Relaxed structures: amorphous SiO2/HfO2 with an oxide layer of 50% Ac and 50% Sm

Each slab has the added oxide between SiO2 below and HfO2 above. Learned potentials melted, quenched and relaxed it. DFT then relaxed only its middle, for up to 12 steps.

A slab (Ac4Hf24O108Si24Sm4), relaxed in r2SCAN:
164
Lattice="10.5 0 0 0 10.5 0 0 0 30" pbc="T T F"
O 7.487 4.775 5.36
O 4.785 4.361 5.469
O 6.222 2.207 5.632
O 2.153 3.563 5.829
O 9.976 4.324 5.793
O 9.567 6.902 5.825
Si 6.265 3.812 5.918
O 1.538 8.068 6.045
O 0.274 1.742 6.119
Si 8.825 5.439 6.122
O 9.984 9.557 6.214
O 6.051 10.086 6.192
O 8.296 1.01 6.285
Si 0.625 3.317 6.363
Si 3.409 4.463 6.352
O 2.889 5.972 6.373
O 4.306 8.141 6.449
Si 6.728 1.001 6.616
Si 10.488 8.053 6.563
Si 9.77 0.587 6.706
Si 2.859 7.511 6.813
Si 5.507 8.925 7.195
O 6.395 3.799 7.538
O 8.242 5.737 7.609
O 6.797 7.999 7.633
O 0.604 3.731 7.917
O 3.838 4.085 7.886
O 6.477 1.127 8.243
O 0.049 7.833 8.214
O 9.853 0.628 8.313
Si 7.15 6.618 8.426
O 2.609 7.785 8.397
Si 5.287 4.387 8.548
O 4.895 9.647 8.513
O 5.663 5.964 8.614
Si 1.274 8.26 9.208
Si 5.918 0.159 9.377
O 1.378 9.902 9.436
Si 0.699 3.518 9.552
Si 0.109 0.418 9.707
O 7.823 6.8 9.862
O 5.119 3.687 9.972
O 0.676 1.904 10.094
O 1.992 4.263 10.072
O 7.016 9.852 10.214
O 9.866 4.124 10.331
O 5.138 1.071 10.464
O 1.364 7.625 10.645
O 9.594 10.119 10.676
Si 4.762 2.557 11.085
Si 8.157 9.798 11.421
Sm 2.393 5.883 11.547
Si 7.723 6.725 11.466
O 3.36 2.237 11.738
O 6.306 5.975 11.815
Ac 3.334 9.72 11.753
Si 9.77 4.435 11.945
O 8.038 8.235 11.944
O 5.837 3.17 12.214
O 8.813 5.76 12.195
O 0.74 4.848 12.504
O 8.053 0.293 12.639
Si 5.711 4.762 12.773
O 1.435 10.443 12.754
O 9.309 3.234 12.894
O 4.129 5.07 12.924
O 3.026 7.731 13.015
Ac 1.406 2.359 13.184
O 5.325 9.909 13.208
Ac 6.924 1.735 14.131
O 6.469 4.73 14.171
Ac 0.624 8.902 14.461
O 4.54 1.711 14.735
Sm 3.844 6.512 14.699
Si 5.474 9.266 14.662
O 8.957 7.642 14.838
O 5.705 7.677 14.849
O 1.389 6.681 14.894
Sm 8.447 5.418 15.053
O 1.983 0.919 15.21
O 1.629 3.999 15.257
O 4.041 9.667 15.463
O 6.801 9.872 15.472
Si 3.585 0.754 15.563
O 8.306 3.226 15.701
Si 1.364 5.459 15.956
Hf 8.017 8.451 16.325
O 9.837 9.422 16.605
O 10.395 5.35 16.698
O 2.754 5.849 16.798
O 7.466 6.485 16.906
Sm 1.548 2.479 17.02
O 3.528 1.192 17.147
O 9.9 1.633 17.072
Si 8.503 2.472 17.095
O 7.244 1.471 17.318
O 8.574 3.642 18.3
O 4.983 6.903 18.45
O 8.056 9.135 18.413
Hf 10.25 10.384 18.398
O 1.648 4.155 18.462
O 5.042 4.377 18.501
O 1.608 9.21 18.477
Hf 6.634 5.757 18.705
O 5.041 9.8 18.696
O 1.25 1.127 18.811
Hf 10.344 5.099 18.818
Hf 3.104 0.246 18.906
Hf 6.819 0.294 18.927
Hf 3.2 5.555 18.878
O 8.803 6.428 19.232
O 1.135 6.504 19.282
O 8.873 1.002 19.509
O 3.777 1.726 19.895
O 6.545 1.839 20.123
Hf 4.973 8.234 20.07
Hf 4.949 3.21 20.184
Hf 8.344 8.116 20.197
Hf 1.599 8.194 20.186
Hf 8.387 2.849 20.253
O 6.61 7.025 20.305
O 3.314 7.086 20.266
O 10.184 9.153 20.362
O 9.972 4.141 20.547
O 6.861 4.339 20.487
O 3.439 4.484 20.609
O 3.206 9.545 20.622
O 6.79 9.533 20.645
O 1.481 3.106 22.282
O 4.983 3.103 22.281
O 8.478 3.105 22.28
O 1.485 8.356 22.287
O 4.979 8.354 22.28
O 8.48 8.354 22.283
O 1.481 0.384 22.479
O 4.979 0.382 22.479
O 8.48 0.381 22.477
O 1.482 5.634 22.477
O 4.981 5.631 22.475
O 8.481 5.633 22.477
Hf 3.231 4.519 22.763
Hf 6.73 4.519 22.764
Hf 10.23 4.521 22.765
Hf 3.23 9.769 22.768
Hf 6.729 9.77 22.765
Hf 10.231 9.771 22.768
Hf 1.481 1.857 23.867
Hf 4.98 1.857 23.868
Hf 8.479 1.857 23.865
Hf 1.483 7.105 23.869
Hf 4.981 7.106 23.865
Hf 8.481 7.106 23.868
O 3.232 3.152 24.239
O 6.731 3.154 24.241
O 10.228 3.153 24.238
O 3.234 8.401 24.245
O 6.728 8.403 24.24
O 10.23 8.402 24.243
O 3.229 0.71 24.294
O 6.731 0.711 24.29
O 10.23 0.712 24.292
O 3.232 5.958 24.29
O 6.731 5.96 24.289
O 10.232 5.96 24.291

A slab (Ac4Hf24O108Si24Sm4), relaxed in r2SCAN:
164
Lattice="10.5 0 0 0 10.5 0 0 0 30" pbc="T T F"
O 8.751 1.072 5.367
O 0.899 1.515 5.484
O 9.747 3.645 5.574
O 7.981 8.925 5.644
O 6.188 0.344 5.845
O 3.649 1.097 5.899
O 9.071 6.394 5.851
Si 9.928 2.061 5.955
Si 7.746 10.481 6.084
O 7.373 4.471 6.223
Si 8.949 4.845 6.356
Si 2.13 1.106 6.482
Si 8.864 7.868 6.526
O 10.311 8.581 6.605
Si 5.07 1.144 6.697
O 5.533 2.681 6.863
O 1.906 10.106 7.059
Si 6.373 3.944 7.374
O 9.815 1.931 7.583
O 2.064 2.247 7.616
O 8.029 0.079 7.69
O 5.334 5.141 7.715
Si 0.784 9.171 7.742
O 9.45 4.824 7.913
O 8.181 7.773 8.011
O 4.922 0.519 8.197
O 1.421 7.861 8.428
Si 9.256 0.728 8.522
O 7.304 3.575 8.667
O 10.433 10.126 8.754
O 3.167 4.187 8.864
Si 4.35 5.271 8.983
Si 2.384 2.801 9.079
O 3.718 6.763 9.063
Si 8.432 4.667 9.197
Si 7.382 7.578 9.396
O 5.835 7.973 9.385
Si 4.381 0.52 9.68
O 7.666 6.006 9.685
O 3.205 1.628 9.886
O 8.776 1.164 9.998
O 1.113 3.078 10.022
O 1.09 5.71 9.956
Si 1.341 7.307 9.983
Si 4.297 7.901 10.117
O 3.984 9.531 10.109
O 5.216 4.952 10.313
O 9.368 4.301 10.458
O 8.025 8.498 10.589
O 5.566 0.97 10.67
Si 0.468 4.407 10.681
O 0.041 7.873 10.781
O 2.603 7.819 10.862
Si 9.328 8.562 11.549
Si 8.9 1.017 11.625
O 4.864 7.236 11.622
Si 5.057 5.538 11.818
O 9.716 10.098 11.937
Si 5.869 0.547 12.172
O 0.889 4.46 12.255
O 7.462 0.612 12.361
O 9.35 2.326 12.358
O 3.697 4.97 12.412
O 6.337 5.388 12.772
O 8.847 7.759 12.915
O 5.347 9.66 12.861
Sm 3.116 8.363 13.112
O 5.156 1.603 13.213
O 1.494 6.985 13.288
Sm 3.366 3.081 13.445
Si 1.046 5.493 13.519
Sm 6.395 7.537 13.732
O 10.017 5.636 14.116
Ac 8.175 3.493 14.189
Si 9.3 7.111 14.425
O 1.942 4.686 14.613
O 4.288 7.091 14.56
O 3.294 9.967 14.788
Hf 5.497 0.283 14.9
O 2.241 1.856 14.946
O 9.721 1.893 15.079
O 7.908 6.597 15.069
O 6.792 9.366 15.127
O 4.432 3.837 15.246
O 9.991 8.271 15.247
O 6.803 1.664 15.446
Sm 8.897 10.342 15.367
Hf 3.665 5.584 15.741
Si 2.826 0.637 15.824
O 4.337 0.96 16.441
Ac 0.599 3.086 16.455
O 8.96 4.193 16.522
O 1.796 0.529 17.064
O 5.155 5.625 17.061
O 2.248 5.55 17.231
Ac 5.633 2.902 17.363
O 8.941 10.484 17.458
Ac 8.795 5.975 18.019
O 3.431 2.443 18.8
O 7.027 7.496 18.828
O 0.184 2.225 18.911
Hf 5.423 6.243 18.941
O 0.347 7.158 18.941
O 7.437 1.977 18.97
O 3.774 7.538 18.95
Hf 1.994 0.906 19.06
O 6.673 4.628 19.111
Hf 2.194 6.208 19.111
Hf 9.134 0.718 19.179
O 3.953 5.048 19.638
O 0.482 10.154 19.619
O 3.184 10.099 19.7
O 9.113 4.39 20.051
O 1.608 4.553 20.162
O 8.705 9.584 20.268
Hf 7.364 3.255 20.456
Hf 0.058 8.367 20.498
Hf 3.554 3.35 20.554
Hf 7.184 8.368 20.625
O 5.655 9.577 20.631
Hf 0.134 3.332 20.666
Hf 3.937 8.651 20.678
O 5.426 2.709 20.938
O 1.937 2.002 20.965
O 9.003 1.958 21.026
O 5.482 7.002 20.979
O 8.961 7.172 21.002
O 1.97 7.501 20.957
O 0.205 0.078 22.582
O 3.706 0.073 22.58
O 7.21 0.071 22.58
O 0.212 5.328 22.587
O 3.704 5.321 22.584
O 7.206 5.322 22.582
O 0.208 2.606 22.773
O 3.707 2.599 22.776
O 7.209 2.598 22.776
O 3.707 7.847 22.778
O 7.209 7.848 22.777
O 0.209 7.854 22.776
Hf 1.955 1.487 23.062
Hf 5.457 1.485 23.064
Hf 8.959 1.486 23.065
Hf 1.957 6.735 23.071
Hf 5.457 6.734 23.067
Hf 8.96 6.737 23.066
Hf 0.209 4.071 24.168
Hf 3.707 4.07 24.167
Hf 7.208 4.069 24.165
Hf 0.209 9.324 24.166
Hf 3.709 9.321 24.164
Hf 7.21 9.321 24.165
O 1.956 0.116 24.535
O 5.457 0.114 24.536
O 8.956 0.114 24.54
O 1.958 5.365 24.547
O 5.456 5.363 24.54
O 8.955 5.364 24.537
O 1.956 2.922 24.591
O 5.458 2.922 24.59
O 8.96 2.922 24.593
O 1.958 8.175 24.594
O 5.458 8.173 24.591
O 8.96 8.172 24.593

A slab (Ac4Hf24O108Si24Sm4), relaxed in r2SCAN:
164
Lattice="10.5 0 0 0 10.5 0 0 0 30" pbc="T T F"
O 8.5 3.417 5.018
O 6.526 1.433 5.536
Si 7.221 2.867 5.937
O 3.839 0.305 6.106
O 5.876 3.805 6.15
Si 9.366 3.855 6.407
Si 5.399 0.698 6.502
O 0.466 3.497 6.627
O 9.153 5.465 6.559
O 6.089 9.77 6.77
O 1.533 9.385 6.957
Si 2.679 0.043 7.253
O 8.234 2.994 7.289
O 3.312 3.668 7.25
O 7.688 7.738 7.348
O 1.906 1.447 7.485
Si 4.943 3.433 7.461
Si 1.785 3.06 7.552
O 5.182 1.82 7.693
Si 8.811 6.591 7.68
O 10.291 7.312 7.872
Si 6.584 8.789 7.937
Si 1.046 8.331 8.136
O 5.672 4.279 8.64
O 2.461 7.602 8.579
O 5.242 8.067 8.56
O 3.459 9.999 8.599
O 8.081 5.749 8.878
O 1.367 3.552 9.049
O 7.314 9.8 8.986
Si 3.756 8.474 9.131
O 0.505 9.265 9.35
Si 6.967 4.75 9.473
O 7.659 3.421 10.084
Si 1.889 4.285 10.415
Si 7.595 9.779 10.644
O 3.482 4.114 10.654
O 6.437 5.678 10.673
O 1.609 5.866 10.671
O 3.469 7.99 10.697
Si 0.275 9.49 10.901
O 9.641 2.051 11.128
O 9.155 9.554 11.057
O 1.024 0.379 11.345
O 6.699 8.568 11.255
Si 8.552 3.192 11.389
O 7.057 0.544 11.525
Si 2.232 7.183 11.534
O 3.901 1.634 11.647
O 1.292 3.285 11.563
O 0.992 8.267 11.684
O 9.221 4.631 11.843
Si 0.569 1.854 11.877
Si 3.919 3.171 11.914
Si 6.012 5.542 12.182
O 5.312 4.073 12.373
O 5.229 6.877 12.557
Si 5.81 8.465 12.606
O 7.711 2.708 12.683
O 4.472 9.299 12.899
Si 7.082 1.226 13.019
O 2.582 6.652 13.019
Si 8.807 5.215 13.293
O 7.192 5.407 13.306
O 3.297 3.348 13.441
O 0.66 1.723 13.481
O 5.702 1.599 13.769
O 9.518 6.565 13.807
Ac 3.281 0.661 13.92
O 6.53 8.477 14.047
O 8.009 0.48 14.124
O 9.241 4.069 14.391
Hf 5.296 3.596 14.542
Sm 2.143 4.96 14.657
Sm 4.292 7.581 14.728
O 4.337 5.28 14.991
Sm 9.769 1.373 15.187
Si 9.795 6.908 15.415
O 3.058 9.221 15.485
O 0.879 6.725 15.659
O 4.287 2.557 15.794
O 7.023 3.769 15.838
Si 8.611 4.213 15.933
O 9.438 8.394 15.918
Ac 7.213 9.491 16.233
O 1.013 0.695 16.328
O 8.871 5.79 16.258
O 5.71 7.632 16.52
O 9.515 3.11 16.684
O 1.773 4.379 16.797
Ac 1.399 8.772 17.089
O 3.302 6.598 17.57
O 5.447 0.464 17.683
O 8.715 0.464 17.665
Sm 1.108 2.47 17.722
Ac 5.503 2.929 17.818
Hf 5.146 7.061 18.232
Hf 2.05 5.341 18.578
O 6.181 5.377 18.578
O 3.174 3.414 18.918
O 6.498 8.598 18.933
O 0.419 4.139 19.246
O 10.439 9.233 19.248
O 0.937 6.853 19.259
O 3.89 8.623 19.251
Hf 5.202 10.268 19.447
Hf 9.218 0.278 19.534
O 7.273 3.233 19.54
O 0.372 1.488 19.631
O 7.073 0.184 20.197
O 4.873 1.697 20.314
O 3.352 5.678 20.317
Hf 7.135 5.207 20.37
O 8.452 6.816 20.436
Hf 0.043 7.902 20.674
Hf 10.409 3.081 20.838
Hf 3.671 3.539 20.815
O 5.764 6.747 20.803
Hf 7.141 8.347 20.862
Hf 3.688 7.615 20.998
O 8.89 1.631 21.114
Hf 6.947 2.084 21.063
O 5.595 4.023 21.415
O 8.761 4.219 21.436
O 1.885 8.559 21.355
O 5.226 9.176 21.428
O 8.95 9.231 21.361
O 1.813 3.691 21.483
O 0.114 2.715 23.059
O 3.611 2.708 23.061
O 7.108 2.712 23.064
O 0.112 7.965 23.06
O 3.613 7.96 23.052
O 7.112 7.963 23.056
O 3.612 5.234 23.248
O 0.114 10.491 23.247
O 7.114 10.491 23.249
O 0.111 5.242 23.258
O 7.114 5.238 23.251
O 3.614 10.486 23.255
Hf 1.859 4.123 23.543
Hf 5.362 4.119 23.542
Hf 8.863 4.125 23.545
Hf 1.863 9.373 23.538
Hf 5.364 9.373 23.538
Hf 8.864 9.374 23.539
Hf 0.114 1.458 24.641
Hf 3.613 1.457 24.645
Hf 7.114 1.456 24.645
Hf 0.113 6.712 24.645
Hf 3.614 6.707 24.636
Hf 7.114 6.71 24.64
O 1.859 2.75 25.017
O 5.358 2.752 25.021
O 8.865 2.75 25.015
O 1.865 8.002 25.011
O 5.362 8.002 25.01
O 8.862 8.004 25.013
O 1.862 0.308 25.067
O 5.366 0.31 25.066
O 8.864 0.309 25.067
O 1.865 5.561 25.069
O 5.363 5.561 25.062
O 8.861 5.562 25.073

A slab (Ac4Hf24O108Si24Sm4), relaxed in r2SCAN:
164
Lattice="10.5 0 0 0 10.5 0 0 0 29" pbc="T T F"
O 1.021 2.878 5.023
O 8.848 3.365 5.003
O 9.662 0.844 5.154
O 3.728 3.622 5.189
O 1.872 5.429 5.21
O 8.555 5.945 5.233
O 8.934 8.699 5.151
O 5.6 1.878 5.491
Si 10.038 2.383 5.543
O 6.349 4.383 5.485
Si 2.183 3.877 5.619
Si 7.954 4.515 5.749
O 3.03 7.819 5.837
Si 5.149 3.364 5.937
Si 8.817 10.15 5.885
Si 9.135 7.288 5.952
O 4.617 9.996 6.006
O 7.244 10.468 6.002
O 0.26 7.228 6.13
Si 1.817 6.752 6.165
Si 5.798 0.552 6.382
Si 4.233 8.568 6.672
O 5.679 7.827 6.867
O 10.024 2.492 7.171
O 2.139 3.711 7.239
O 8.223 7.359 7.311
O 8.171 4.303 7.365
O 9.385 9.998 7.386
O 4.959 3.397 7.564
O 2.187 6.271 7.676
O 5.723 0.973 7.964
Si 6.803 7.678 8.036
Si 9.48 3.697 8.113
O 0.044 4.913 8.215
O 3.749 8.803 8.186
O 1.15 9.013 8.184
Si 1.66 4.864 8.272
Si 5.317 2.344 8.737
Si 10.202 9.527 8.668
O 6.831 9.066 8.876
O 6.635 6.481 9.099
Si 2.458 8.703 9.21
O 9.256 2.999 9.547
O 6.508 3.039 9.615
O 9.279 8.496 9.582
O 10.451 0.194 9.791
O 4.131 2.104 9.831
O 2.117 4.631 9.803
O 1.893 7.503 10.104
Si 7.771 9.019 10.174
O 2.95 9.822 10.306
O 8.891 5.869 10.629
Si 7.369 6.314 10.56
O 8.018 10.48 10.781
Si 9.462 3.019 11.132
Si 6.542 3.658 11.104
Si 9.622 0.132 11.199
O 7.338 7.852 11.206
O 6.344 5.242 11.26
Si 1.788 4.373 11.364
Sm 0.095 7.27 11.375
Si 3.995 2.234 11.451
O 0.231 3.9 11.538
O 8.004 3.362 11.805
O 9.754 1.592 11.868
O 2.836 3.275 11.872
Si 3.358 9.776 11.878
O 5.445 2.831 11.983
O 9.937 9.383 12.145
O 3.629 0.891 12.24
O 4.827 9.126 12.221
O 1.727 5.598 12.428
O 2.217 9.241 12.852
O 6.827 10.387 13.535
O 9.916 6.729 13.57
Si 5.645 9.275 13.642
Ac 7.377 2.146 14.117
Hf 0.596 5.337 14.17
O 6.444 7.946 14.152
Ac 8.804 8.859 14.4
O 10.238 3.62 14.679
O 4.622 9.573 14.871
O 5.757 3.48 14.98
Ac 2.21 10.257 15.022
O 10.313 0.455 15.115
O 1.351 6.16 15.721
Hf 10.28 2.256 16.176
O 8.259 2.046 16.253
O 4.291 5.97 16.338
O 1.901 1.887 16.383
O 7.008 6.133 16.435
Sm 5.698 7.963 16.36
O 7.647 9.245 16.444
Hf 5.71 4.57 16.537
O 2.344 8.671 16.909
Hf 2.545 6.349 17.29
O 9.923 3.544 17.806
O 2.319 4.42 17.878
Hf 2.925 2.443 17.977
O 4.685 3.423 17.985
O 9.641 0.527 18.209
O 6.905 4.19 18.23
O 9.545 7.887 18.218
O 3.874 0.541 18.328
Hf 8.226 9.472 18.278
Sm 8.097 6.066 18.444
O 4.147 7.62 18.372
Sm 8.059 2.309 18.553
O 6.794 8.005 18.729
Hf 2.987 9.272 18.688
O 6.81 0.285 18.903
O 1.546 6.788 19.049
O 1.523 1.918 19.31
Ac 0.733 4.277 19.746
O 1.379 9.491 19.823
Hf 5.448 4.097 19.899
Hf 0.075 7.792 19.919
Hf 0.1 0.682 19.959
Hf 5.244 0.866 19.988
Hf 5.326 7.362 20.031
O 6.594 5.82 20.133
O 6.509 2.456 20.262
O 9.534 6.053 20.34
O 9.468 2.312 20.42
O 3.979 2.485 20.369
O 4.08 5.78 20.429
O 4.359 9.381 20.381
O 9.278 9.455 20.388
O 0.028 0.658 22.07
O 5.281 0.661 22.09
O 0.028 4.153 22.074
O 5.278 4.16 22.089
O 0.028 7.659 22.072
O 5.281 7.655 22.088
O 2.752 0.657 22.277
O 7.999 0.654 22.274
O 2.754 4.154 22.28
O 7.999 4.156 22.267
O 2.755 7.659 22.279
O 8 7.654 22.264
Hf 3.87 2.405 22.575
Hf 9.117 2.406 22.552
Hf 3.871 5.907 22.573
Hf 9.119 5.905 22.552
Hf 3.869 9.408 22.572
Hf 9.117 9.405 22.551
Hf 1.276 0.655 23.66
Hf 6.535 0.653 23.671
Hf 1.28 4.152 23.662
Hf 6.536 4.155 23.669
Hf 1.28 7.656 23.66
Hf 6.537 7.652 23.667
O 5.241 2.409 24.049
O 10.486 2.405 24.027
O 5.24 5.907 24.048
O 10.487 5.906 24.026
O 5.24 9.408 24.044
O 10.484 9.411 24.026
O 2.428 2.403 24.096
O 7.684 2.406 24.085
O 2.426 5.905 24.089
O 7.684 5.905 24.083
O 2.425 9.406 24.093
O 7.683 9.399 24.085

A slab (Ac4Hf24O108Si24Sm4), relaxed in r2SCAN:
164
Lattice="10.5 0 0 0 10.5 0 0 0 30" pbc="T T F"
O 0.058 4.29 5.48
O 0.013 8.662 5.472
O 9.067 2.102 5.588
O 8.322 10.027 5.551
O 1.52 6.485 5.722
O 8.272 7.332 5.745
O 2.605 4.09 5.845
O 2.578 8.879 5.811
O 6.614 1.457 5.869
O 8.034 4.657 5.942
Si 9.26 3.594 6.149
Si 9.034 8.709 6.121
Si 8.101 0.973 6.224
Si 1.323 4.971 6.219
Si 1.286 8.006 6.2
O 4.821 10.1 6.235
O 4.25 2.17 6.329
O 4.728 7.453 6.366
Si 5.319 1.043 6.725
O 4.949 4.838 6.667
Si 8.076 6.075 6.749
Si 3.943 8.838 6.662
Si 3.852 3.66 6.757
Si 5.199 6.271 7.372
O 6.773 6.34 7.633
O 9.126 8.83 7.746
O 8.233 0.871 7.847
O 9.481 3.463 7.766
O 1.112 4.947 7.847
O 9.29 6.03 7.83
O 1.049 8.034 7.813
O 3.565 8.89 8.241
O 5.707 0.946 8.315
O 3.523 3.583 8.317
Si 10.117 4.784 8.47
Si 10.39 8.672 8.748
O 4.507 6.543 8.819
O 0.238 10.267 8.824
Si 7.152 0.854 9.066
O 1.491 1.993 9.094
Si 2.723 2.915 9.533
Si 3.931 7.943 9.486
Si 0.524 0.939 9.883
O 7.167 2.189 9.995
O 10.207 4.765 10.069
O 7.531 10.103 10.061
O 2.601 7.497 10.34
O 10.376 8.146 10.268
O 3.6 1.912 10.447
O 2.234 4.102 10.521
O 5.035 8.412 10.502
O 9.86 1.652 10.658
O 6.987 4.858 10.658
Si 6.997 3.336 11.137
O 1.243 10.478 11.091
Si 0.835 4.513 11.208
Sm 5.899 6.609 11.456
Si 0.402 9.15 11.473
Si 7.869 9.611 11.554
O 5.47 3.12 11.773
Si 4.324 1.992 11.855
Si 2.267 7.15 11.874
O 7.426 8.141 11.949
O 1.194 5.933 11.967
O 9.465 9.637 12.098
O 4.83 0.495 12.24
O 7.926 3.13 12.459
O 0.396 3.672 12.484
O 1.341 8.343 12.52
O 7.318 0.143 12.722
O 3.582 6.774 12.736
Ac 9.761 1.597 13.118
O 3.471 2.446 13.196
Si 5.863 0.286 13.471
O 6.061 6.418 13.785
O 8.924 6.259 13.952
Sm 0.354 5.232 14.227
O 5.805 1.724 14.314
Sm 7.712 8.068 14.364
O 5.582 9.529 14.426
Si 4.398 2.593 14.52
Ac 7.413 4.424 14.453
Hf 4.159 6.057 14.605
O 1.003 1.405 14.71
O 4.841 4.136 14.709
O 9.568 3.441 15.193
O 2.361 5.598 15.233
O 8.455 10.163 15.306
O 3.744 1.969 15.865
O 4.578 7.065 16.258
Hf 1.754 1.468 16.393
O 10.249 5.714 16.372
Sm 4.471 9.323 16.494
O 7.772 7.455 16.566
O 2.394 10.034 16.59
Hf 7.913 0.057 17.071
O 5.915 0.432 17.215
Hf 9.627 3.837 17.153
O 7.776 4.48 17.158
O 1.13 3.203 17.466
O 4.428 4.101 17.544
Hf 9.475 7.113 17.612
O 8.435 1.825 17.742
O 0.503 0.745 17.925
Hf 4.711 2.218 17.899
Ac 2.297 5.507 17.863
O 0.74 7.993 17.944
Ac 6.088 5.896 18.139
O 8.733 9.226 18.38
O 2.979 1.62 18.531
Hf 1.629 9.658 18.472
O 10.372 5.448 18.686
O 3.559 9.086 18.705
O 4.054 6.344 19.25
O 5.964 2.546 19.357
O 8.414 6.804 19.381
Hf 1.126 2.148 19.483
O 9.706 3.17 19.515
O 6.051 8.075 19.572
Hf 7.834 2.128 19.703
Hf 7.793 8.764 20.056
O 7.186 0.172 20.19
Hf 4.064 8.026 20.246
O 1.519 0.218 20.288
O 2.024 3.731 20.321
Hf 9.32 5.186 20.296
O 7.561 4.158 20.567
O 2.185 7.334 20.757
O 8.484 1.651 21.616
O 0.598 2.02 21.744
O 0.242 5.242 21.811
O 3.6 9.561 21.76
O 8.579 6.344 21.948
O 8.751 9.175 22.003
O 5.162 5.559 22.064
O 6.066 8.933 22.145
Hf 1.955 0.382 22.345
Hf 1.67 3.727 22.309
Hf 6.654 4.04 22.33
Hf 7.096 0.279 22.413
O 5.959 2.118 22.485
Hf 1.562 6.989 22.567
O 1.104 8.958 22.681
O 2.982 2.278 22.837
Hf 7.233 7.462 23.092
Hf 9.653 1.963 23.255
O 2.598 5.184 23.316
O 8.287 3.458 23.377
Hf 9.442 5.271 23.472
Hf 4.441 9.098 23.548
Hf 9.826 9.242 23.714
O 7.164 5.534 23.779
O 3.145 7.512 23.774
O 8.476 0.42 23.921
O 0.474 0.514 23.866
Hf 4.568 1.869 23.918
O 0.25 3.652 23.898
Hf 4.452 5.771 23.879
O 5.76 0.179 24.038
O 0.025 6.931 23.958
O 3.247 0.161 24.078
O 5.53 7.484 24.312
O 4.899 3.819 24.393
O 8.292 8.22 24.485

A slab (Ac4Hf24O108Si24Sm4), relaxed in r2SCAN:
164
Lattice="10.5 0 0 0 10.5 0 0 0 30" pbc="T T F"
O 4.976 3.59 5.486
O 7.311 4.863 5.537
O 5.118 6.359 5.546
O 6.064 8.851 5.598
O 5.819 0.955 5.687
O 8.28 0.032 5.818
O 8.697 2.614 5.792
O 0.345 1.408 5.864
O 3.318 1.573 5.964
Si 5.746 4.946 6.002
Si 4.845 2.131 6.237
O 3.46 8.271 6.201
Si 6.719 10.214 6.223
Si 8.514 4.124 6.349
O 9.864 5.05 6.295
Si 5.002 7.804 6.275
Si 9.296 1.217 6.368
Si 1.825 1.175 6.542
O 1.703 10.051 6.547
O 1.164 7.209 6.753
Si 2.095 8.552 7.027
Si 0.31 5.913 7.327
O 5.679 4.941 7.635
O 5.481 2.404 7.748
O 1.847 2.175 7.83
O 7.958 3.794 7.846
O 5.318 7.782 7.875
O 6.62 9.999 7.86
O 9.252 0.925 7.997
O 1.253 4.799 8.059
Si 6.4 3.652 8.319
O 9.771 6.56 8.352
O 2.117 8.838 8.626
Si 1.799 3.466 8.808
Si 5.643 9.071 8.809
O 3.41 3.895 8.895
O 8.858 8.914 9.026
O 4.357 10.012 9.127
Si 9.066 0 9.347
Si 9.394 7.489 9.611
Si 2.79 9.973 9.624
O 5.964 3.722 9.868
O 2.631 1.022 9.967
Si 4.476 4.402 9.98
O 4.691 5.997 10.069
O 7.809 0.483 10.269
O 5.922 8.379 10.275
O 10.425 10.487 10.261
O 1.31 3.68 10.358
O 8.326 6.559 10.381
O 0.074 7.874 10.664
Si 5.297 7.102 11.082
O 2.228 9.34 11.06
Si 0.597 9.321 11.209
O 3.828 3.84 11.379
Si 2.19 4 11.705
Si 7.546 0.771 11.869
Sm 3.765 1.356 11.877
Si 7.99 5.992 11.86
O 7.907 4.39 11.96
O 6.434 6.539 12.09
O 4.068 7.414 12.099
O 6.011 1.046 12.276
O 8.571 1.961 12.255
O 2.084 5.491 12.373
O 2.016 2.776 12.683
O 0.194 9.595 12.75
O 8.068 10.005 12.795
O 8.83 6.604 13.046
Si 8.317 3.312 13.134
Si 3.152 6.525 13.127
O 3.068 0.344 13.629
Si 9.406 9.844 13.742
O 2.265 7.59 13.939
O 9.612 3.777 13.97
O 7.145 3.018 14.236
O 4.134 5.725 14.156
Sm 10.399 6.248 14.736
Ac 6.864 7.397 14.727
O 9.107 8.568 14.686
O 5.196 9.466 14.659
O 9.704 0.537 14.796
Ac 1.227 2.053 14.808
Hf 3.236 9.222 14.805
Sm 5.766 1.234 14.944
O 4.127 2.763 15.111
Hf 4.22 4.567 15.808
O 8.55 6.102 15.88
O 0.604 4.395 15.965
O 2.058 10.326 15.976
Ac 8.368 3.788 16.406
O 0.762 7.778 16.439
O 3.801 8.011 16.533
O 5.923 4.918 16.663
O 6.907 8.606 16.824
O 6.976 1.552 16.875
Ac 9.412 9.415 16.984
O 2.138 2.371 17.139
O 2.959 5.327 17.154
O 4.566 0.181 17.53
Hf 2.163 7.258 17.654
Hf 2.535 0.573 17.776
Hf 1.274 4.123 17.916
Hf 5.295 8.611 17.883
O 10.026 3.054 18.238
O 0.658 10.375 18.39
O 4.962 3.019 18.482
O 0.749 6.048 18.535
Hf 5.967 1.246 18.619
O 5.35 6.89 18.842
Hf 5.844 4.981 18.851
O 2.635 8.782 18.93
O 7.772 4.725 19.049
O 8.63 8.687 19.339
O 6.161 9.731 19.405
O 7.903 1.289 19.594
O 2.25 3.801 19.598
O 2.697 0.975 19.797
Sm 9.484 6.419 19.867
Hf 9.421 2.718 20.076
Hf 3.771 2.815 20.235
Hf 1.364 9.869 20.189
Hf 7.837 9.991 20.447
O 5.288 1.379 20.611
O 5.063 4.468 20.62
O 10.421 1.058 20.67
O 10.175 4.457 20.676
O 0.291 8.227 20.689
O 3.813 2.87 22.274
O 9.064 2.866 22.274
O 3.815 6.363 22.269
O 9.063 6.368 22.269
O 3.813 9.88 22.267
O 9.061 9.879 22.265
O 1.088 2.869 22.473
O 6.339 2.865 22.463
O 1.085 6.366 22.466
O 6.337 6.361 22.47
O 1.086 9.87 22.463
O 6.335 9.865 22.466
Hf 5.22 1.116 22.755
Hf 10.47 1.119 22.758
Hf 5.22 4.612 22.76
Hf 10.472 4.615 22.761
Hf 5.226 8.114 22.756
Hf 10.473 8.118 22.753
Hf 2.557 2.867 23.86
Hf 7.803 2.863 23.856
Hf 2.558 6.366 23.852
Hf 7.808 6.362 23.855
Hf 2.557 9.87 23.85
Hf 7.808 9.867 23.852
O 3.846 1.119 24.229
O 9.095 1.115 24.23
O 3.848 4.617 24.233
O 9.096 4.617 24.229
O 3.85 8.119 24.222
O 9.1 8.12 24.222
O 1.404 1.115 24.284
O 6.653 1.116 24.281
O 1.407 4.62 24.287
O 6.656 4.611 24.285
O 1.411 8.118 24.275
O 6.661 8.113 24.281
